Relaxed structures: TiSi2 on CdZnTe2(001)

The contact is strained to fit the semiconductor's face, in one or more orientations, and the learned potential PET-MAD chose the terminations. DFT then relaxed each cell, with the semiconductor's middle held.

A periodic cell with two interfaces (Cd16Si48Te36Ti28Zn15), relaxed in r2SCAN:
143
Lattice="8.9355 0 0 0 8.9355 0 0.2354 -2.8638 41.5592" pbc="T T T"
Te 2.234 0 0
Te 6.702 0 0
Te 2.234 4.468 0
Te 6.702 4.468 0
Cd 2.234 2.234 1.724
Cd 6.702 2.234 1.724
Cd 2.234 6.702 1.724
Cd 6.702 6.702 1.724
Te 4.468 2.234 3.447
Te 8.936 2.234 3.447
Te 4.468 6.702 3.447
Te 8.935 6.702 3.447
Zn 4.468 0 4.912
Zn 8.936 0 4.912
Zn 4.468 4.468 4.912
Zn 8.936 4.468 4.912
Te 2.234 0 6.376
Te 6.702 0 6.376
Te 2.234 4.468 6.376
Te 6.702 4.468 6.376
Cd 2.338 2.235 8.115
Cd 6.596 2.224 8.105
Cd 2.344 6.703 8.12
Cd 6.604 6.704 8.102
Te 8.927 2.323 9.744
Te 8.928 6.756 9.753
Te 4.476 2.394 9.925
Te 4.49 6.46 9.916
Zn 4.37 -0.041 10.573
Zn 8.918 0.102 11.161
Zn 8.933 4.562 11.242
Te 2.263 -0.185 12.576
Te 2.251 4.273 12.65
Te 6.78 -0.123 12.724
Te 6.778 4.318 12.806
Ti 0.082 -0.323 14.441
Ti 2.198 1.991 14.449
Ti 0.093 4.14 14.419
Ti 2.196 6.496 14.446
Si 6.841 0.826 15.17
Si 6.849 5.333 15.19
Si 4.314 3.094 15.283
Si 4.333 7.566 15.28
Si 8.96 1.941 15.789
Si 8.963 6.418 15.792
Si 2.212 -0.239 15.933
Si 2.218 4.233 15.92
Ti 4.569 0.851 16.498
Ti 6.651 3.073 16.504
Ti 4.569 5.318 16.496
Ti 6.652 7.547 16.527
Si 2.258 2.026 17.142
Si 2.259 6.497 17.142
Si 8.922 -0.231 17.152
Si 8.915 4.235 17.16
Si 4.451 3.048 17.935
Si 4.447 7.516 17.936
Si 6.707 0.809 17.967
Si 6.708 5.274 17.968
Ti 2.182 -0.277 18.594
Ti 8.979 1.957 18.572
Ti 2.182 4.192 18.594
Ti 8.979 6.423 18.574
Si 4.464 0.877 19.219
Si 6.699 3.114 19.223
Si 4.463 5.344 19.221
Si 6.701 7.581 19.225
Si 8.918 -0.325 20.017
Si 2.237 1.907 20.013
Si 8.916 4.143 20.015
Si 2.237 6.376 20.014
Ti 4.509 -1.406 20.657
Ti 6.647 0.832 20.658
Ti 4.509 3.062 20.655
Ti 6.646 5.299 20.658
Si 2.239 -0.252 21.302
Si 8.929 1.974 21.298
Si 2.238 4.215 21.3
Si 8.928 6.441 21.298
Si 6.699 -1.447 22.095
Si 4.459 0.778 22.097
Si 6.699 3.02 22.095
Si 4.458 5.245 22.097
Ti 8.985 -0.312 22.743
Ti 2.178 1.93 22.733
Ti 8.985 4.157 22.743
Ti 2.178 6.396 22.733
Si 4.448 -1.393 23.377
Si 6.725 0.866 23.357
Si 4.448 3.075 23.377
Si 6.725 5.334 23.357
Si 2.254 -0.376 24.188
Si 8.932 1.868 24.202
Si 2.254 4.092 24.188
Si 8.931 6.335 24.203
Ti 6.645 -1.394 24.799
Ti 4.57 0.803 24.814
Ti 6.645 3.074 24.799
Ti 4.569 5.272 24.813
Si 2.235 1.89 25.44
Si 2.235 6.358 25.442
Si 8.959 -0.327 25.538
Si 8.959 4.14 25.539
Si 4.329 -1.438 26.027
Si 4.329 3.03 26.025
Si 6.864 0.881 26.088
Si 6.865 5.349 26.086
Ti 2.208 -0.323 26.864
Ti 9.059 1.923 26.879
Ti 2.208 4.145 26.864
Ti 9.059 6.391 26.88
Te 6.869 1.437 28.738
Te 6.867 5.905 28.737
Te 2.226 1.824 28.836
Te 2.225 6.291 28.837
Cd 7.027 -0.738 30.434
Cd 7.026 3.731 30.434
Cd 2.46 -0.403 30.684
Cd 2.46 4.064 30.685
Te 4.776 -0.636 32.215
Te 4.776 3.832 32.215
Te 0.198 -0.645 32.299
Te 0.198 3.823 32.299
Zn 4.705 1.598 33.708
Zn 4.705 6.066 33.708
Zn 0.232 1.59 33.751
Zn 0.232 6.057 33.751
Te 2.469 1.604 35.183
Te 6.937 1.604 35.183
Te 2.469 6.072 35.183
Te 6.937 6.072 35.183
Cd 2.469 -0.63 36.906
Cd 6.937 -0.63 36.906
Cd 2.469 3.838 36.906
Cd 6.937 3.838 36.906
Te 0.235 -0.63 38.63
Te 4.703 -0.63 38.63
Te 0.235 3.838 38.63
Te 4.703 3.838 38.63
Zn 0.235 1.604 40.095
Zn 4.703 1.604 40.095
Zn 0.235 6.072 40.095
Zn 4.703 6.072 40.095

A periodic cell with two interfaces (Cd16Si56Te37Ti33Zn16), relaxed in r2SCAN:
158
Lattice="8.9355 0 0 0 8.9355 0 -0.2357 2.0381 44.2012" pbc="T T T"
Te 2.234 0 0
Te 6.702 0 0
Te 2.234 4.468 0
Te 6.702 4.468 0
Cd 2.234 2.234 1.724
Cd 6.702 2.234 1.724
Cd 2.234 6.702 1.724
Cd 6.702 6.702 1.724
Te 0 2.234 3.447
Te 4.468 2.234 3.447
Te 0 6.702 3.447
Te 4.468 6.702 3.447
Zn 0 4.468 4.912
Zn 4.468 4.468 4.912
Zn 0 8.936 4.912
Zn 4.468 8.936 4.912
Te 2.234 4.468 6.376
Te 6.702 4.468 6.376
Te 2.234 8.936 6.376
Te 6.702 8.935 6.376
Cd 2.197 2.234 8.031
Cd 6.737 2.226 8.104
Cd 2.246 6.705 8.108
Cd 6.714 6.709 8.132
Te 4.416 2.201 9.709
Te 0.055 2.226 9.803
Te 0.035 6.707 9.865
Te 4.46 6.75 9.857
Zn 4.413 4.418 11.14
Zn 0.165 4.452 11.298
Zn 0.13 8.952 11.329
Zn 4.268 9.021 11.316
Te 6.681 4.26 12.523
Te 6.647 9.256 12.542
Te 2.38 4.323 12.825
Te 2.213 8.887 13.023
Ti 7.761 2.321 14.217
Te 8.43 6.758 14.43
Ti 1.951 2.136 14.934
Ti 2.099 6.317 14.98
Si 0.319 4.206 15.051
Ti 6.569 8.681 15.182
Ti 6.679 4.572 15.273
Si 4.237 3.196 15.817
Si 4.217 7.611 15.768
Si 8.811 0.886 15.959
Si 6.413 2.096 16.336
Si 2.04 8.733 16.426
Si 1.988 4.255 16.65
Si 6.277 6.588 16.758
Ti 4.241 0.923 17.122
Ti 8.679 7.547 17.105
Ti 4.168 5.375 17.187
Ti 8.648 3.154 17.271
Si 1.953 6.494 17.908
Si 1.99 1.998 17.952
Si 6.464 4.333 17.968
Si 6.469 8.762 17.989
Si 4.203 3.147 18.443
Si 4.22 7.623 18.437
Si 8.677 0.882 18.512
Si 8.641 5.406 18.66
Ti 6.453 2.054 19.222
Ti 1.976 8.727 19.238
Ti 1.944 4.256 19.258
Ti 6.415 6.523 19.357
Si 4.215 0.924 19.991
Si 8.666 3.143 20.044
Si 4.187 5.372 20.012
Si 8.677 7.627 20.059
Si 1.973 2.022 20.585
Si 6.439 4.261 20.614
Si 1.971 6.503 20.572
Si 6.43 8.771 20.599
Ti 4.205 3.147 21.349
Ti 4.21 7.621 21.328
Ti 8.67 5.389 21.362
Ti 8.674 9.858 21.352
Si 6.438 2.041 22.095
Si 1.967 4.266 22.077
Si 6.432 6.509 22.1
Si 1.976 8.734 22.072
Si 4.207 9.849 22.637
Si 8.669 3.156 22.665
Si 4.199 5.385 22.652
Si 8.675 7.63 22.666
Ti 1.971 2.034 23.401
Ti 6.427 4.273 23.406
Ti 1.968 6.501 23.404
Ti 6.436 8.742 23.401
Si 4.203 3.148 24.139
Si 8.664 5.391 24.143
Si 4.207 7.618 24.133
Si 8.671 9.858 24.145
Si 6.436 2.037 24.724
Si 1.969 4.269 24.721
Si 6.438 6.509 24.732
Si 1.971 8.738 24.72
Ti 8.669 3.163 25.487
Ti 4.205 5.377 25.485
Ti 8.671 7.632 25.484
Ti 4.207 9.843 25.479
Si 1.972 2.035 26.193
Si 1.969 6.504 26.195
Si 6.433 4.271 26.251
Si 6.438 8.741 26.256
Si 4.22 3.138 26.788
Si 8.66 5.402 26.792
Si 4.221 7.61 26.786
Si 8.66 9.868 26.792
Ti 1.972 4.27 27.532
Ti 1.973 8.739 27.535
Ti 6.441 2.038 27.554
Ti 6.437 6.505 27.553
Si 8.65 3.23 28.287
Si 4.236 5.306 28.295
Si 8.645 7.697 28.289
Si 4.237 9.774 28.293
Si 1.978 2.036 28.703
Si 1.974 6.504 28.702
Si 6.441 4.275 28.824
Si 6.443 8.74 28.825
Ti 4.261 3.029 29.617
Ti 8.63 5.506 29.617
Ti 4.259 7.499 29.618
Ti 8.63 9.973 29.617
Te 6.455 2.047 31.367
Te 6.451 6.515 31.372
Te 1.983 2.038 31.465
Te 1.982 6.504 31.467
Cd 6.464 4.281 33.119
Cd 6.467 8.748 33.118
Cd 1.997 4.272 33.239
Cd 1.998 8.739 33.238
Te 4.258 4.255 34.899
Te 8.671 4.29 34.899
Te 4.259 8.724 34.898
Te 8.672 8.758 34.899
Zn 4.232 2.025 36.364
Zn 8.699 2.052 36.364
Zn 4.232 6.494 36.363
Zn 8.699 6.52 36.364
Te 1.998 2.038 37.825
Te 6.466 2.038 37.825
Te 1.998 6.506 37.825
Te 6.466 6.506 37.825
Cd 1.998 4.272 39.549
Cd 6.466 4.272 39.549
Cd 1.998 8.74 39.549
Cd 6.466 8.74 39.549
Te 4.232 4.272 41.272
Te 8.7 4.272 41.272
Te 4.232 8.74 41.272
Te 8.7 8.74 41.272
Zn 4.232 2.038 42.737
Zn 8.7 2.038 42.737
Zn 4.232 6.506 42.737
Zn 8.7 6.506 42.737

A periodic cell with two interfaces (Cd16Si49Te37Ti29Zn15), relaxed in r2SCAN:
146
Lattice="-8.9355 0 0 -4.4678 -8.9355 0 -3.6107 -3.1046 42.4543" pbc="T T T"
Te -6.702 -4.468 0
Te -2.234 -4.468 0
Te -6.702 0 0
Te -2.234 0 0
Cd -11.169 -6.702 1.724
Cd -6.702 -6.702 1.724
Cd -6.702 -2.234 1.724
Cd -2.234 -2.234 1.724
Te -8.935 -6.702 3.447
Te -4.468 -6.702 3.447
Te -8.935 -2.234 3.447
Te -4.468 -2.234 3.447
Zn -13.403 -8.936 4.912
Zn -8.936 -8.936 4.912
Zn -8.935 -4.468 4.912
Zn -4.468 -4.468 4.912
Te -11.169 -8.936 6.376
Te -6.702 -8.936 6.376
Te -11.169 -4.468 6.376
Te -6.702 -4.468 6.376
Cd -10.991 -6.694 8.101
Cd -6.907 -6.715 8.07
Cd -6.804 -2.247 8.141
Cd -2.103 -2.22 8.109
Te -4.505 -6.556 9.602
Te -4.43 -2.327 9.8
Te -8.915 -6.576 9.981
Te -8.957 -2.362 9.967
Zn -13.132 -8.874 10.621
Zn -9.38 -8.947 10.825
Zn -4.444 -4.537 11.32
Te -11.366 -8.67 12.55
Te -6.556 -4.827 12.902
Te -11.505 -4.611 13.207
Te -8.421 -8.835 14.274
Te -9.335 -2.4 14.707
Ti -10.49 -6.845 14.814
Ti -11.162 -9.959 15.025
Ti -4.45 -5.45 15.004
Si -5.904 -3.423 15.012
Ti -3.422 -2.43 15.031
Si -8.337 -5.505 15.089
Si -12.869 -7.927 15.236
Si -6.319 -7.145 15.237
Ti -13.405 -9.759 17.024
Si -10.983 -8.362 16.993
Ti -6.677 -5.301 17.037
Ti -9.47 -4.192 17.019
Si -4.257 -3.938 17.03
Ti -7.252 -8.708 17.087
Si -8.99 -6.787 17.112
Si -11.63 -5.864 17.056
Si -7.164 -2.723 17.088
Si -4.963 -1.438 17.072
Si -4.988 -7.204 17.262
Si -2.267 -2.281 17.264
Si -11.721 -10.103 19.137
Ti -9.434 -8.612 19.121
Si -7.182 -7.114 19.113
Si -9.391 -2.639 19.088
Si -5.578 -9.017 19.226
Ti -12.199 -7.528 19.161
Si -9.954 -6.021 19.177
Si -5.018 -5.627 19.176
Si -7.81 -4.551 19.196
Ti -11.67 -4.149 19.155
Ti -5.506 -3.071 19.157
Si -3.28 -1.565 19.273
Si -9.966 -10.384 21.193
Si -7.799 -8.893 21.239
Ti -5.534 -7.389 21.221
Si -12.177 -5.904 21.191
Si -10.036 -4.427 21.216
Ti -7.772 -2.926 21.215
Si -12.728 -9.288 21.254
Si -10.587 -7.817 21.268
Ti -8.304 -6.331 21.272
Si -6.039 -4.825 21.272
Si -3.886 -3.35 21.289
Ti -10.528 -1.855 21.273
Si -8.248 -4.702 23.25
Si -6.034 -9.157 23.288
Si -8.822 -8.127 23.329
Si -12.834 -7.714 23.346
Ti -10.543 -6.223 23.276
Si -11.056 -3.644 23.29
Si -6.132 -3.245 23.344
Ti -3.853 -1.735 23.29
Ti -11.109 -9.612 23.358
Si -6.667 -6.609 23.389
Ti -4.393 -5.157 23.358
Si -8.923 -2.156 23.389
Si -8.887 -6.54 25.27
Si -4.297 -3.471 25.301
Si -9.473 -9.912 25.449
Ti -13.353 -9.482 25.402
Si -11.064 -7.995 25.392
Si -11.661 -5.456 25.44
Ti -6.625 -5 25.443
Ti -9.436 -3.997 25.352
Si -11.079 -2.012 25.358
Ti -7.149 -8.374 25.494
Si -4.93 -6.971 25.522
Si -7.192 -2.508 25.51
Si -4.682 -5.181 27.205
Si -11.641 -9.827 27.344
Si -7.761 -10.15 27.391
Si -9.878 -5.695 27.38
Ti -11.424 -3.706 27.352
Ti -9.41 -8.285 27.453
Si -7.544 -6.372 27.458
Ti -5.37 -2.705 27.487
Ti -12.132 -7.21 27.611
Ti -8.101 -3.609 27.781
Te -5.597 -7.384 29.335
Te -10.132 -3.015 29.687
Te -10.519 -7.644 29.925
Te -6.276 -3.253 29.953
Cd -14.828 -9.579 31.227
Cd -10.166 -5.271 31.42
Cd -5.688 -5.559 31.469
Cd -10.479 -9.897 31.588
Te -8.084 -9.798 33.066
Te -12.736 -9.784 33.203
Te -7.975 -5.378 33.171
Te -12.426 -5.319 33.164
Zn -12.541 -7.551 34.636
Zn -8.088 -7.605 34.615
Zn -8.085 -3.124 34.621
Zn -3.604 -3.073 34.604
Te -10.312 -7.572 36.078
Te -5.845 -7.572 36.078
Te -10.312 -3.105 36.078
Te -5.845 -3.105 36.078
Cd -14.78 -9.806 37.802
Cd -10.312 -9.806 37.802
Cd -10.312 -5.338 37.802
Cd -5.845 -5.338 37.802
Te -12.546 -9.806 39.525
Te -8.078 -9.806 39.525
Te -12.546 -5.338 39.525
Te -8.078 -5.338 39.525
Zn -12.546 -7.572 40.99
Zn -8.078 -7.572 40.99
Zn -8.078 -3.105 40.99
Zn -3.611 -3.105 40.99
